Relaxed crystal structures

Co2ZrGa (Fm-3m), relaxed in PBE:
{"group": "Fm-3m", "cell": {"a": 6.062}, "sites": [["Zr", "4a", 0, 0, 0], ["Ga", "4b", 0.5, 0.5, 0.5], ["Co", "8c", 0.25, 0.25, 0.25]]}

ZrPtGa (Pnma), relaxed in PBE:
{"group": "Pnma", "cell": {"a": 6.663, "b": 4.261, "c": 7.558}, "sites": [["Zr", "4c", 0.0043, 0.25, 0.6951], ["Ga", "4c", 0.1704, 0.25, 0.0817], ["Pt", "4c", 0.27, 0.25, 0.408]]}

Rh2ZrGa (Fm-3m), relaxed in PBE:
{"group": "Fm-3m", "cell": {"a": 6.334}, "sites": [["Zr", "4a", 0, 0, 0], ["Ga", "4b", 0.5, 0.5, 0.5], ["Rh", "8c", 0.25, 0.25, 0.25]]}

Rh2ZrGa (I4/mmm), relaxed in PBE:
{"group": "I4/mmm", "cell": {"a": 4.245, "c": 7.031}, "sites": [["Zr", "2a", 0, 0, 0], ["Ga", "2b", 0, 0, 0.5], ["Rh", "4d", 0, 0.5, 0.25]]}

Pt2ZrGa (P63/mmc), relaxed in PBE:
{"group": "P6_3/mmc", "cell": {"a": 4.326, "c": 8.67}, "sites": [["Zr", "2c", "1/3", "2/3", 0.25], ["Ga", "2a", 0, 0, 0], ["Pt", "4f", "1/3", "2/3", 0.5881]]}

ZrPtGa (P-62c), relaxed in PBE:
{"group": "P-62c", "cell": {"a": 7.206, "c": 7.135}, "sites": [["Zr", "6h", 0.6139, 0.0223, 0.25], ["Ga", "6g", 0.2676, 0, 0], ["Pt", "4f", "1/3", "2/3", 0.0317], ["Pt", "2b", 0, 0, 0.25]]}

Pd2ZrGa (P63/mmc), relaxed in PBE:
{"group": "P6_3/mmc", "cell": {"a": 4.33, "c": 8.581}, "sites": [["Zr", "2c", "1/3", "2/3", 0.25], ["Ga", "2a", 0, 0, 0], ["Pd", "4f", "1/3", "2/3", 0.5865]]}

Ir2ZrGa (I4/mmm), relaxed in PBE:
{"group": "I4/mmm", "cell": {"a": 4.217, "c": 7.24}, "sites": [["Zr", "2a", 0, 0, 0], ["Ga", "2b", 0, 0, 0.5], ["Ir", "4d", 0, 0.5, 0.25]]}

ZrIrGa (P-62m), relaxed in PBE:
{"group": "P-62m", "cell": {"a": 7.257, "c": 3.437}, "sites": [["Zr", "3f", 0.3956, 0, 0], ["Ir", "1a", 0, 0, 0], ["Ir", "2d", "1/3", "2/3", 0.5], ["Ga", "3g", 0.7313, 0, 0.5]]}

ZrRuGa (P-62m), relaxed in PBE:
{"group": "P-62m", "cell": {"a": 7.322, "c": 3.306}, "sites": [["Zr", "3f", 0.3931, 0, 0], ["Ru", "1a", 0, 0, 0], ["Ru", "2d", "1/3", "2/3", 0.5], ["Ga", "3g", 0.7257, 0, 0.5]]}

ZrRhGa (P-62m), relaxed in PBE:
{"group": "P-62m", "cell": {"a": 7.277, "c": 3.37}, "sites": [["Zr", "3f", 0.3947, 0, 0], ["Rh", "1a", 0, 0, 0], ["Rh", "2d", "1/3", "2/3", 0.5], ["Ga", "3g", 0.7286, 0, 0.5]]}

ZrIrGa (Pnma), relaxed in PBE:
{"group": "Pnma", "cell": {"a": 6.466, "b": 4.323, "c": 7.526}, "sites": [["Zr", "4c", 0.0138, 0.25, 0.6857], ["Ga", "4c", 0.1542, 0.25, 0.0687], ["Ir", "4c", 0.2512, 0.25, 0.3969]]}

ZrOsGa (P-62m), relaxed in PBE:
{"group": "P-62m", "cell": {"a": 7.361, "c": 3.309}, "sites": [["Zr", "3f", 0.3921, 0, 0], ["Os", "1a", 0, 0, 0], ["Os", "2d", "1/3", "2/3", 0.5], ["Ga", "3g", 0.7254, 0, 0.5]]}

Zr2Pt3Ga2 (P63/mmc), relaxed in PBE:
{"group": "P6_3/mmc", "cell": {"a": 4.392, "c": 14.731}, "sites": [["Zr", "4f", "1/3", "2/3", 0.1387], ["Ga", "2a", 0, 0, 0], ["Ga", "2b", 0, 0, 0.25], ["Pt", "4f", "1/3", "2/3", 0.5527], ["Pt", "2d", "1/3", "2/3", 0.75]]}
